Relaxed point defects in SnN2 (Pa-3)

Each is one defect in a periodic cell, named by the atoms that it adds and removes. Nearby atoms may have rearranged, and its site needn't be the most stable one. Unless it was free, the lattice is the bulk crystal's, which may come from another functional.

One interstitial Sn atom (N64Sn33, charge +2), loosely relaxed in r2SCAN:
97
Lattice="10.1736 0 0 0 10.1736 0 0 0 10.1736" pbc="T T T"
Sn 5.112 5.081 0.002
N 9.64 2.062 0.34
N 2.975 4.589 0.319
N 4.602 2.109 0.439
N 8.039 4.632 0.412
N 9.748 7.153 0.426
N 2.974 9.674 0.404
N 8.033 9.721 0.429
N 4.661 7.185 0.453
N 1.737 1.764 1.73
Sn 2.068 3.681 1.946
N 0.2 4.527 2.04
N 7.158 2.083 2.105
N 5.586 4.686 2.102
N 7.253 7.187 2.093
N 2.096 7.29 2.097
N 0.394 9.64 2.117
N 5.5 9.806 2.099
Sn 2.518 0.01 2.522
Sn 9.918 2.308 2.507
Sn 7.657 5.074 2.54
Sn 10.146 7.586 2.545
Sn 5.225 7.742 2.514
Sn 7.601 10.129 2.542
Sn 5.114 2.565 2.59
N 9.702 0.279 2.983
N 4.628 0.452 2.966
N 7.983 2.943 2.989
N 9.78 5.456 2.977
N 5.021 5.66 3.023
N 8.075 8.035 2.978
N 3.009 8.081 3.012
Sn 3.023 5.748 3.083
N 3.388 3.462 3.385
N 2.118 0.452 4.631
N 0.439 2.93 4.584
N 7.217 0.399 4.653
N 5.596 2.946 4.722
N 7.241 5.478 4.676
N 0.44 8.017 4.659
N 5.525 8.068 4.661
N 2.112 5.584 4.895
Sn 5.111 0.002 5.089
Sn 7.648 2.505 5.121
Sn 2.57 2.569 5.103
Sn 10.162 5.037 5.106
Sn 7.641 7.602 5.097
Sn 10.171 10.136 5.098
Sn 5.172 5.037 5.174
Sn 2.521 7.734 5.235
N 4.689 2.103 5.532
N 9.767 2.085 5.478
N 8.088 4.623 5.531
N 4.654 7.192 5.485
N 9.758 7.162 5.517
N 8.063 9.714 5.514
N 2.986 9.788 5.483
N 2.991 4.706 5.671
N 2.1 2.074 7.155
N 7.206 2.079 7.207
N 0.434 4.622 7.207
N 7.205 7.173 7.2
N 0.428 9.708 7.184
N 5.511 9.724 7.199
N 5.521 4.635 7.255
N 2.11 7.189 7.257
Sn 5.108 2.51 7.622
Sn 10.147 2.51 7.604
Sn 7.634 5.063 7.633
Sn 5.104 7.607 7.633
Sn 10.163 7.607 7.636
Sn 2.551 10.116 7.572
Sn 7.631 10.142 7.629
Sn 2.534 5.084 7.685
N 4.649 0.409 8.049
N 9.755 0.394 8.045
N 2.975 2.938 7.98
N 9.738 5.486 8.031
N 8.049 2.949 8.053
N 4.659 5.499 8.091
N 2.997 8.04 8.073
N 8.058 8.032 8.055
N 2.094 0.228 9.641
N 7.18 0.396 9.737
N 0.39 2.925 9.734
N 5.462 2.955 9.749
N 7.196 5.5 9.736
N 2.088 5.48 9.769
N 0.433 8.013 9.752
N 5.516 8.035 9.753
Sn 2.524 2.243 9.885
Sn 7.577 2.518 10.139
Sn 10.098 5.065 10.105
Sn 5.086 10.15 10.147
Sn 2.558 7.6 10.153
Sn 7.639 7.608 10.157
Sn 10.15 10.125 10.171

One interstitial Sn atom (N64Sn33, charge +4), loosely relaxed in r2SCAN:
97
Lattice="10.1736 0 0 0 10.1736 0 0 0 10.1736" pbc="T T T"
Sn 5.096 0.011 0.009
Sn 7.595 2.576 0.003
Sn 0.007 5.099 0.007
Sn 5.097 5.099 0.004
Sn 7.476 7.484 0.044
Sn 2.592 7.622 0.011
N 4.701 2.132 0.449
N 8.069 4.649 0.442
N 2.987 4.736 0.449
N 4.666 7.206 0.446
N 7.849 9.702 0.449
N 9.735 2.354 0.495
N 9.714 7.158 0.454
N 3.036 9.733 0.47
Sn 0.739 0.746 0.739
N 2.085 2.081 2.08
N 7.23 2.12 2.116
N 0.448 4.705 2.127
N 5.516 4.673 2.116
N 2.115 7.232 2.113
N 7.203 7.202 2.143
N 5.543 9.753 2.121
N 0.493 9.743 2.347
Sn 7.616 0.016 2.593
Sn 5.111 2.573 2.559
Sn 2.558 5.114 2.57
Sn 7.62 5.096 2.565
Sn 0.004 7.599 2.573
Sn 5.097 7.63 2.566
Sn 10.136 2.719 2.712
Sn 2.713 10.139 2.715
N 4.734 0.455 2.987
N 9.732 0.479 3.033
N 2.951 2.955 2.951
N 8.04 2.993 2.994
N 4.664 5.522 2.978
N 9.743 5.523 2.985
N 2.989 8.045 2.987
N 8.074 8.078 2.957
N 0.444 8.068 4.643
N 2.127 0.454 4.701
N 7.203 0.451 4.667
N 0.45 2.992 4.734
N 5.516 2.983 4.663
N 2.119 5.52 4.669
N 7.208 5.53 4.672
N 5.521 8.074 4.669
Sn 0.007 0.01 5.094
Sn 5.097 0.01 5.094
Sn 2.568 2.563 5.11
Sn 7.624 2.571 5.1
Sn 0.009 5.098 5.095
Sn 5.094 5.099 5.094
Sn 2.567 7.623 5.091
Sn 7.623 7.636 5.077
N 4.67 2.122 5.518
N 9.747 2.127 5.546
N 2.981 4.666 5.515
N 8.071 4.675 5.518
N 4.674 7.213 5.524
N 9.741 7.204 5.457
N 2.987 9.745 5.52
N 8.063 9.743 5.487
N 2.115 2.118 7.228
N 7.201 2.146 7.202
N 0.447 4.673 7.204
N 5.526 4.674 7.207
N 2.148 7.206 7.196
N 7.239 7.238 7.233
N 0.458 9.716 7.153
N 5.459 9.742 7.203
Sn 7.485 0.048 7.477
Sn 0.048 7.484 7.48
Sn 2.573 0.006 7.594
Sn 0.011 2.595 7.617
Sn 5.093 2.57 7.622
Sn 2.572 5.103 7.622
Sn 7.631 5.081 7.621
Sn 5.08 7.621 7.629
N 9.698 0.45 7.841
N 2.987 2.995 8.04
N 4.648 0.444 8.068
N 8.074 2.962 8.075
N 4.673 5.522 8.068
N 9.743 5.493 8.061
N 2.961 8.077 8.073
N 8.105 8.111 8.106
Sn 9.473 9.47 9.465
N 2.344 0.491 9.735
N 7.156 0.461 9.716
N 0.474 3.038 9.733
N 5.523 2.99 9.742
N 2.122 5.546 9.747
N 7.205 5.46 9.74
N 0.451 7.844 9.692
N 5.489 8.064 9.739
Sn 2.718 2.712 10.135

One interstitial Sn atom (N64Sn33, charge -2), loosely relaxed in r2SCAN:
97
Lattice="10.1736 0 0 0 10.1736 0 0 0 10.1736" pbc="T T T"
Sn 5.074 5.053 0.009
Sn 7.638 7.594 0.003
N 2.986 4.447 0.174
N 9.615 2.056 0.31
N 2.96 9.764 0.334
N 4.616 2.093 0.44
N 8.027 4.636 0.405
N 4.658 7.167 0.446
N 9.755 7.157 0.417
N 8.037 9.708 0.417
N 1.722 1.975 1.678
N 0.156 4.464 2.013
N 2.109 7.601 2.03
N 7.183 2.072 2.106
Sn 2.248 3.94 2.092
N 5.591 4.631 2.094
N 7.226 7.192 2.105
N 0.366 9.724 2.097
N 5.548 9.76 2.103
Sn 2.53 0.255 2.47
Sn 9.964 2.395 2.478
Sn 7.648 5.078 2.541
Sn 0.021 7.634 2.526
Sn 7.617 10.123 2.54
Sn 5.161 2.522 2.618
Sn 5.128 7.712 2.565
N 3.001 8.49 2.769
N 9.767 5.454 2.939
N 4.725 0.446 2.97
N 9.678 0.36 2.964
N 7.995 2.938 2.993
N 4.966 5.562 3.017
N 8.087 8.026 2.971
Sn 2.878 6.018 3.205
N 3.42 3.055 3.415
N 0.42 2.882 4.592
N 2.1 0.44 4.66
N 7.225 0.374 4.657
N 7.233 5.459 4.682
N 0.429 8.017 4.656
N 5.565 8.053 4.725
N 5.646 2.92 4.78
Sn 2.586 2.509 5.127
Sn 7.66 2.48 5.124
Sn 5.106 5.017 5.129
Sn 10.15 4.988 5.101
N 1.978 5.391 5.057
Sn 7.65 7.578 5.095
Sn 0.004 10.119 5.075
Sn 5.12 10.162 5.09
Sn 2.599 7.678 5.174
N 9.749 2.046 5.489
N 8.088 4.612 5.537
N 9.747 7.152 5.503
N 8.075 9.69 5.516
N 2.98 9.762 5.486
N 4.756 2.055 5.588
N 4.76 7.205 5.62
N 2.945 4.582 5.725
N 2.093 2.043 7.144
N 7.207 2.063 7.218
N 0.396 4.597 7.24
N 5.514 4.624 7.241
N 2.135 7.192 7.229
N 7.231 7.165 7.218
N 0.419 9.691 7.173
N 5.523 9.711 7.211
Sn 5.103 2.5 7.636
Sn 10.144 2.496 7.598
Sn 7.617 5.055 7.637
Sn 0.008 7.586 7.612
Sn 2.551 10.112 7.563
Sn 7.631 10.128 7.627
Sn 2.519 5.064 7.691
Sn 5.127 7.595 7.67
N 9.744 0.376 8.031
N 2.961 2.894 7.976
N 4.66 0.397 8.053
N 8.049 2.94 8.054
N 4.665 5.488 8.091
N 9.717 5.477 8.061
N 2.996 8.038 8.083
N 8.083 8.021 8.07
N 2.077 0.309 9.581
N 7.172 0.381 9.736
N 0.34 2.92 9.677
N 5.482 2.934 9.744
N 2.089 5.459 9.747
N 7.168 5.494 9.738
N 0.423 8.014 9.718
N 5.522 8.024 9.766
Sn 2.491 2.332 9.909
Sn 7.574 2.516 10.141
Sn 10.109 5.04 10.13
Sn 2.557 7.638 10.164
Sn 10.152 10.135 10.158
Sn 5.064 10.155 10.16

One interstitial Sn atom (N64Sn33, charge -4), loosely relaxed in r2SCAN:
97
Lattice="10.1736 0 0 0 10.1736 0 0 0 10.1736" pbc="T T T"
Sn 7.671 7.56 0.013
Sn 2.514 7.689 0.022
Sn 10.167 10.069 0.031
Sn 7.735 2.449 0.073
N 5.823 2.719 0.156
N 8.078 4.653 0.442
N 2.953 4.906 0.433
N 9.743 7.136 0.441
N 4.675 7.231 0.427
N 2.767 9.646 0.493
N 8.093 9.61 0.461
Sn 3.952 1.841 0.649
N 9.602 1.86 0.668
N 0.386 4.623 2.119
N 5.52 4.723 2.114
N 7.212 7.166 2.134
N 2.086 7.181 2.152
N 5.569 9.637 2.207
N 0.41 9.702 2.188
N 7.245 2.044 2.26
N 2.043 2.075 2.29
Sn 2.494 5.074 2.532
Sn 7.628 5.066 2.53
Sn 0.007 2.495 2.638
Sn 5.089 7.61 2.559
Sn 10.172 7.602 2.557
Sn 2.524 10.146 2.596
Sn 7.635 10.131 2.6
Sn 5.208 2.618 2.673
N 4.641 5.542 2.972
N 9.718 5.492 2.971
N 2.951 8.038 2.989
N 8.066 8.016 2.993
N 4.666 0.26 3.051
N 9.721 0.36 3.051
N 8.09 2.942 3.062
N 2.791 3.027 3.097
N 2.071 5.547 4.623
N 7.186 5.49 4.644
N 2.105 0.392 4.686
N 7.209 0.4 4.701
N 0.375 2.957 4.722
N 5.548 2.99 4.7
N 5.525 8.021 4.652
N 0.405 8.052 4.664
Sn 2.501 2.543 5.072
Sn 7.646 2.516 5.133
Sn 5.049 5.121 5.061
Sn 10.129 5.085 5.067
Sn 2.52 7.64 5.081
Sn 7.619 7.591 5.099
Sn 5.082 10.124 5.075
Sn 0.001 10.15 5.128
N 4.655 2.088 5.455
N 8.024 4.641 5.528
N 2.93 4.696 5.474
N 4.636 7.204 5.493
N 9.726 7.196 5.517
N 8.064 9.706 5.542
N 9.712 2.093 5.575
N 2.955 9.726 5.561
N 2.097 2.068 7.066
N 0.366 4.728 7.116
N 5.474 4.749 7.083
N 5.545 9.699 7.134
N 7.184 2.07 7.217
N 2.097 7.243 7.183
N 7.185 7.166 7.207
N 0.412 9.721 7.219
Sn 5.056 2.527 7.492
Sn 2.5 5.141 7.555
Sn 5.06 7.624 7.576
Sn 10.149 7.619 7.63
Sn 7.652 10.13 7.628
Sn 2.542 -0.001 7.681
Sn 10.142 2.558 7.674
N 3.008 2.993 7.705
Sn 7.55 5.037 7.654
N 4.608 5.59 7.942
N 4.706 0.382 8.002
N 9.68 5.534 7.986
N 2.97 8.081 8.037
N 9.715 0.398 8.066
N 8.022 2.933 8.07
N 8.043 8.021 8.056
N 5.326 3.44 9.249
N 1.981 0.288 9.728
N 7.302 0.297 9.741
Sn 2.127 3.098 9.682
N 2.137 5.756 9.721
N 0.368 8.006 9.736
N 5.564 7.997 9.71
N 7.21 5.516 9.774
N 0.099 2.762 9.928
Sn 10.162 5.046 10.126
Sn 5.047 5.2 10.144
Sn 5.26 10.006 10.102

One interstitial Sn atom (N64Sn33, charge +1, atomic moments summing to 0.8 μB), loosely relaxed in r2SCAN:
97
Lattice="10.1736 0 0 0 10.1736 0 0 0 10.1736" pbc="T T T"
Sn 5.092 5.064 0.004
N 2.975 4.496 0.222
N 9.634 2.057 0.326
N 4.609 2.098 0.445
N 8.029 4.631 0.412
N 9.745 7.149 0.42
N 2.977 9.699 0.405
N 8.035 9.712 0.426
N 4.652 7.175 0.457
N 1.743 1.836 1.724
Sn 2.152 3.767 2.011
N 0.175 4.49 2.026
N 7.165 2.082 2.105
N 5.561 4.688 2.115
N 7.254 7.184 2.094
N 2.066 7.415 2.062
N 0.394 9.668 2.117
N 5.511 9.792 2.102
Sn 2.519 0.06 2.516
Sn 9.937 2.342 2.486
Sn 7.648 5.069 2.542
Sn 10.147 7.602 2.533
Sn 5.228 7.736 2.518
Sn 7.613 10.135 2.539
Sn 5.133 2.543 2.602
N 9.703 0.311 2.98
N 4.648 0.442 2.969
N 7.988 2.941 2.989
N 9.775 5.451 2.959
N 4.989 5.655 3.043
N 8.076 8.035 2.977
N 3.011 8.138 3.011
Sn 2.947 5.84 3.058
N 3.438 3.319 3.44
N 2.111 0.445 4.641
N 0.444 2.929 4.584
N 7.222 0.393 4.65
N 5.624 2.927 4.75
N 7.233 5.473 4.678
N 0.439 8.016 4.655
N 5.527 8.065 4.665
N 2.115 5.592 4.924
Sn 2.578 2.547 5.119
Sn 7.66 2.502 5.121
Sn 10.172 5.034 5.093
Sn 7.641 7.593 5.097
Sn 10.17 10.137 5.089
Sn 5.118 10.171 5.092
Sn 5.144 5.012 5.154
Sn 2.52 7.737 5.25
N 9.77 2.086 5.477
N 8.093 4.626 5.53
N 4.653 7.187 5.487
N 9.759 7.158 5.514
N 8.066 9.706 5.512
N 2.986 9.786 5.491
N 4.719 2.082 5.559
N 2.993 4.704 5.676
N 2.098 2.066 7.151
N 7.209 2.072 7.21
N 0.429 4.621 7.201
N 5.518 4.634 7.247
N 7.201 7.168 7.198
N 0.429 9.701 7.179
N 5.511 9.713 7.203
N 2.108 7.195 7.264
Sn 5.109 2.507 7.63
Sn 10.145 2.51 7.6
Sn 7.627 5.056 7.631
Sn 5.1 7.597 7.634
Sn 10.158 7.602 7.636
Sn 2.55 10.124 7.586
Sn 7.632 10.136 7.629
Sn 2.534 5.078 7.679
N 9.756 0.388 8.039
N 2.971 2.926 7.975
N 9.735 5.482 8.031
N 4.653 0.401 8.053
N 8.052 2.945 8.052
N 4.661 5.497 8.088
N 2.994 8.046 8.081
N 8.054 8.026 8.053
N 2.096 0.257 9.647
N 7.18 0.387 9.736
N 0.375 2.92 9.708
N 7.181 5.492 9.737
N 0.426 8.012 9.743
N 5.471 2.944 9.752
N 2.087 5.466 9.752
N 5.509 8.026 9.759
Sn 2.513 2.291 9.904
Sn 7.578 2.513 10.137
Sn 10.103 5.05 10.112
Sn 2.551 7.615 10.155
Sn 7.634 7.599 10.154
Sn 10.153 10.128 10.169
Sn 5.084 10.151 10.151

One interstitial Sn atom (N64Sn33, charge +3, atomic moments summing to 0.8 μB), loosely relaxed in r2SCAN:
97
Lattice="10.1736 0 0 0 10.1736 0 0 0 10.1736" pbc="T T T"
Sn 5.096 0.011 0.007
Sn 7.61 2.565 0.007
Sn 0.009 5.098 0.007
Sn 5.095 5.098 0.007
Sn 7.478 7.493 0.043
Sn 2.58 7.632 0.007
N 8.064 4.648 0.437
N 2.993 4.729 0.447
N 4.656 7.205 0.443
N 9.712 7.151 0.444
N 7.83 9.669 0.443
N 4.707 2.138 0.455
N 9.743 2.366 0.526
N 3.044 9.744 0.476
Sn 0.71 0.714 0.71
N 2.093 2.092 2.089
N 7.233 2.119 2.12
N 0.455 4.711 2.133
N 5.521 4.674 2.12
N 2.122 7.234 2.114
N 7.202 7.197 2.141
N 5.545 9.756 2.127
N 0.525 9.749 2.361
Sn 7.629 0.012 2.578
Sn 5.113 2.573 2.562
Sn 2.563 5.116 2.568
Sn 7.627 5.096 2.562
Sn 0.008 7.614 2.56
Sn 5.099 7.632 2.563
Sn 10.145 2.717 2.699
Sn 2.699 10.149 2.713
N 4.727 0.453 2.991
N 9.742 0.483 3.04
N 2.959 2.964 2.96
N 8.045 2.993 2.996
N 4.668 5.524 2.98
N 9.748 5.536 2.988
N 2.995 8.05 2.988
N 8.074 8.074 2.956
N 0.439 8.064 4.641
N 7.201 0.447 4.656
N 2.133 0.459 4.708
N 0.45 2.995 4.726
N 5.521 2.984 4.666
N 2.12 5.525 4.67
N 7.209 5.527 4.67
N 5.52 8.073 4.668
Sn 0.008 0.012 5.094
Sn 5.096 0.012 5.095
Sn 2.57 2.566 5.112
Sn 7.628 2.568 5.098
Sn 0.01 5.099 5.095
Sn 5.096 5.099 5.094
Sn 2.563 7.629 5.09
Sn 7.621 7.632 5.075
N 4.67 2.124 5.521
N 9.752 2.132 5.546
N 2.983 4.67 5.518
N 8.072 4.672 5.517
N 4.67 7.213 5.523
N 9.74 7.201 5.461
N 2.989 9.749 5.531
N 8.057 9.738 5.48
N 0.447 9.712 7.147
N 2.117 2.122 7.231
N 7.195 2.145 7.199
N 0.443 4.66 7.201
N 5.524 4.672 7.207
N 2.145 7.203 7.192
N 7.23 7.23 7.226
N 5.462 9.743 7.198
Sn 7.489 0.047 7.476
Sn 0.045 7.479 7.487
Sn 2.562 0.011 7.609
Sn 0.009 2.582 7.629
Sn 5.093 2.566 7.626
Sn 2.565 5.101 7.627
Sn 7.63 5.08 7.62
Sn 5.078 7.624 7.628
N 9.664 0.446 7.826
N 2.989 2.999 8.046
N 4.645 0.442 8.062
N 8.068 2.961 8.073
N 4.67 5.522 8.068
N 9.736 5.484 8.055
N 2.957 8.077 8.067
N 8.097 8.102 8.097
Sn 9.483 9.484 9.482
N 2.361 0.526 9.744
N 7.148 0.452 9.712
N 0.478 3.045 9.743
N 5.533 2.991 9.746
N 7.198 5.466 9.74
N 0.446 7.829 9.661
N 5.484 8.058 9.734
N 2.127 5.549 9.751
Sn 2.714 2.702 10.144

One interstitial Sn atom (N64Sn33, charge -1, atomic moments summing to 0.8 μB), loosely relaxed in r2SCAN:
97
Lattice="10.1736 0 0 0 10.1736 0 0 0 10.1736" pbc="T T T"
Sn 5.074 5.058 0.014
N 2.987 4.443 0.175
N 9.621 2.052 0.314
N 4.617 2.096 0.442
N 8.021 4.637 0.406
N 4.657 7.173 0.448
N 9.751 7.153 0.413
N 2.969 9.738 0.363
N 8.037 9.708 0.419
N 1.738 1.934 1.7
N 0.151 4.459 2.006
N 2.092 7.56 2.027
N 7.173 2.081 2.108
Sn 2.227 3.886 2.063
N 5.554 4.681 2.122
N 7.239 7.189 2.098
N 0.375 9.709 2.106
N 5.538 9.771 2.1
Sn 2.528 0.185 2.485
Sn 9.961 2.382 2.479
Sn 7.641 5.072 2.54
Sn 0.004 7.624 2.522
Sn 5.178 7.724 2.535
Sn 7.616 10.133 2.54
Sn 5.147 2.53 2.618
N 3.022 8.377 2.849
N 9.771 5.447 2.938
N 4.702 0.445 2.967
N 9.688 0.351 2.968
N 7.993 2.94 2.993
N 8.084 8.03 2.97
N 4.944 5.63 3.054
Sn 2.854 5.977 3.147
N 3.435 3.139 3.438
N 0.433 2.903 4.594
N 2.104 0.437 4.653
N 7.225 0.379 4.655
N 7.231 5.464 4.68
N 0.43 8.016 4.651
N 5.546 8.054 4.694
N 5.648 2.919 4.779
N 2.037 5.461 5.036
Sn 2.592 2.515 5.123
Sn 7.666 2.487 5.125
Sn 5.121 5.003 5.138
Sn 10.162 5.008 5.095
Sn 7.644 7.583 5.093
Sn 0.002 10.126 5.08
Sn 5.12 10.163 5.088
Sn 2.562 7.697 5.21
N 9.759 2.063 5.486
N 8.092 4.619 5.532
N 9.749 7.155 5.503
N 8.073 9.693 5.512
N 2.982 9.766 5.488
N 4.754 2.06 5.587
N 4.713 7.191 5.562
N 2.975 4.622 5.726
N 2.097 2.047 7.142
N 7.211 2.065 7.217
N 0.407 4.605 7.223
N 5.516 4.628 7.244
N 2.125 7.193 7.247
N 7.218 7.165 7.206
N 0.421 9.693 7.175
N 5.52 9.706 7.206
Sn 5.108 2.501 7.639
Sn 10.146 2.499 7.598
Sn 7.62 5.054 7.633
Sn -0.001 7.591 7.617
Sn 2.549 10.115 7.572
Sn 7.631 10.13 7.624
Sn 2.525 5.063 7.699
Sn 5.116 7.593 7.653
N 9.747 0.379 8.033
N 2.965 2.896 7.977
N 9.723 5.477 8.049
N 4.658 0.393 8.051
N 8.052 2.941 8.055
N 4.666 5.493 8.092
N 2.996 8.041 8.085
N 8.07 8.022 8.06
N 2.086 0.289 9.609
N 7.175 0.383 9.735
N 0.351 2.914 9.684
N 5.483 2.941 9.749
N 2.088 5.453 9.75
N 7.165 5.494 9.736
N 0.424 8.012 9.722
N 5.518 8.027 9.76
Sn 2.498 2.312 9.91
Sn 7.576 2.516 10.141
Sn 10.105 5.038 10.124
Sn 2.556 7.627 10.158
Sn 7.635 7.593 10.164
Sn 10.153 10.131 10.16
Sn 5.07 10.157 10.156

One interstitial Sn atom (N64Sn33, charge -3, atomic moments summing to 0.8 μB), loosely relaxed in r2SCAN:
97
Lattice="10.1736 0 0 0 10.1736 0 0 0 10.1736" pbc="T T T"
Sn 7.653 7.562 0.007
Sn 2.541 7.697 0.034
Sn 0.01 10.077 0.032
Sn 7.756 2.447 0.061
N 5.874 2.842 0.319
N 8.077 4.657 0.445
N 4.688 7.228 0.427
N 9.734 7.166 0.437
N 8.098 9.628 0.449
Sn 3.7 1.774 0.541
N 2.955 4.953 0.459
N 2.792 9.632 0.532
N 9.627 1.868 0.645
N 0.39 4.628 2.119
N 5.488 4.739 2.138
N 7.21 7.168 2.127
N 2.088 7.192 2.16
N 0.41 9.703 2.185
N 5.567 9.665 2.174
N 2.05 2.049 2.303
N 7.268 2.042 2.251
Sn 5.199 2.608 2.539
Sn 2.5 5.085 2.547
Sn 7.615 5.059 2.536
Sn 0.01 2.5 2.63
Sn -0.001 7.604 2.562
Sn 5.088 7.616 2.552
Sn 2.505 10.118 2.637
Sn 7.648 10.137 2.589
N 4.676 0.327 2.993
N 9.729 0.369 3.047
N 9.716 5.493 2.972
N 4.63 5.558 3
N 2.958 8.038 3.003
N 8.065 8.019 2.986
N 8.099 2.946 3.054
N 2.851 2.993 3.07
N 5.533 2.974 4.641
N 2.076 5.54 4.629
N 5.52 8.021 4.649
N 2.11 0.388 4.702
N 7.214 0.397 4.69
N 0.39 2.957 4.715
N 7.183 5.492 4.654
N 0.413 8.05 4.667
Sn 2.52 2.535 5.07
Sn 7.629 2.516 5.111
Sn 5.062 5.089 5.075
Sn 10.132 5.083 5.066
Sn 2.531 7.632 5.085
Sn 7.62 7.595 5.095
Sn 0.004 10.149 5.126
Sn 5.09 10.137 5.054
N 4.663 2.087 5.441
N 8.028 4.637 5.523
N 2.937 4.688 5.475
N 4.648 7.188 5.5
N 9.731 7.196 5.519
N 8.069 9.705 5.53
N 9.715 2.093 5.561
N 2.972 9.72 5.557
N 2.108 2.071 7.079
N 0.367 4.72 7.123
N 5.493 4.685 7.142
N 5.556 9.682 7.114
N 7.172 2.069 7.213
N 2.109 7.243 7.188
N 7.192 7.162 7.203
N 0.43 9.722 7.219
Sn 5.063 2.497 7.516
Sn 2.51 5.152 7.535
Sn 10.132 2.543 7.648
Sn 7.583 5.051 7.632
Sn 5.076 7.612 7.585
Sn 10.156 7.624 7.628
Sn 7.656 10.12 7.613
N 3.024 2.995 7.701
Sn 2.565 10.17 7.673
N 4.725 0.36 7.982
N 4.634 5.549 7.99
N 9.692 5.535 7.988
N 2.985 8.076 8.041
N 9.729 0.395 8.065
N 8.006 2.934 8.073
N 8.047 8.013 8.059
N 5.044 3.204 9.451
Sn 2.052 3.267 9.632
N 7.319 0.322 9.72
N 2.14 5.789 9.733
N 0.38 8.023 9.734
N 5.562 8.017 9.717
N 2.035 0.292 9.752
N 7.18 5.469 9.763
N 0.07 2.783 9.895
Sn 10.132 5.094 10.14
Sn 5.293 10.05 10.105
Sn 5.044 5.156 10.167

One interstitial N atom (N65Sn32, charge +1), loosely relaxed in r2SCAN:
97
Lattice="10.1736 0 0 0 10.1736 0 0 0 10.1736" pbc="T T T"
Sn 2.563 2.518 0.041
Sn 5.077 5.102 0.004
Sn 0.009 5.178 0.004
Sn 2.588 7.61 0.015
Sn 0.032 9.981 0.014
Sn 5.103 10.159 0.007
N 4.659 2.104 0.441
N 2.979 4.645 0.44
N 8.063 4.665 0.415
N 4.675 7.205 0.437
N 2.976 9.74 0.439
N 8.059 9.702 0.405
N 9.74 7.203 0.452
N 9.852 1.667 0.883
N 7.24 2.123 2.088
N 0.446 4.622 2.112
N 5.53 4.651 2.113
N 2.132 7.193 2.123
N 7.218 7.189 2.112
N 5.544 9.74 2.114
N 2.165 2.128 2.169
N 0.451 9.693 2.193
Sn 7.678 0.003 2.521
Sn 7.644 5.079 2.541
Sn 5.116 2.536 2.561
Sn 2.571 5.079 2.556
Sn 0.018 7.596 2.587
Sn 5.109 7.626 2.551
Sn 2.574 10.163 2.571
Sn 0.095 2.526 2.716
N 8.098 2.961 2.95
N 9.795 0.345 3.037
N 4.691 0.421 2.974
N 3.024 2.975 3.013
N 4.68 5.511 2.971
N 9.765 5.484 2.966
N 2.989 8.047 2.983
N 8.076 8.047 2.967
N 7.226 0.418 4.649
N 7.214 5.507 4.648
N 2.136 0.423 4.684
N 0.468 2.973 4.725
N 5.533 2.966 4.658
N 2.126 5.502 4.669
N 0.451 8.037 4.678
N 5.528 8.05 4.661
Sn 2.595 2.528 5.12
Sn 7.626 2.535 5.07
Sn 0.006 5.104 5.095
Sn 5.102 5.081 5.088
Sn 2.565 7.62 5.098
Sn 7.638 7.624 5.079
Sn 0.031 10.132 5.125
Sn 5.113 10.161 5.088
N 4.684 2.103 5.511
N 9.748 2.094 5.51
N 2.985 4.649 5.528
N 8.072 4.648 5.498
N 4.673 7.194 5.518
N 9.75 7.193 5.522
N 2.999 9.735 5.53
N 8.078 9.739 5.514
N 2.118 2.104 7.222
N 7.189 2.111 7.168
N 0.425 4.679 7.186
N 5.512 4.653 7.204
N 2.124 7.192 7.213
N 7.211 7.201 7.194
N 0.44 9.738 7.235
N 5.527 9.74 7.213
Sn 10.16 2.559 7.54
Sn 7.646 0 7.627
Sn 5.075 2.538 7.605
Sn 2.547 5.076 7.645
Sn 7.625 5.089 7.606
Sn 0.005 7.613 7.611
Sn 5.093 7.624 7.628
Sn 2.559 10.159 7.637
N 8.025 2.98 8.015
N 9.747 5.516 8.048
N 4.674 0.424 8.065
N 9.768 0.432 8.095
N 2.972 2.958 8.079
N 4.66 5.512 8.06
N 2.977 8.047 8.072
N 8.067 8.051 8.057
N 0.523 3.147 9.599
N 7.236 0.43 9.747
N 5.461 2.977 9.729
N 7.199 5.51 9.738
N 0.458 7.986 9.743
N 5.518 8.054 9.74
N 2.113 0.404 9.754
N 2.132 5.517 9.768
N 9.666 2.459 10.094
Sn 7.5 2.582 10.116
Sn 7.608 7.617 10.168
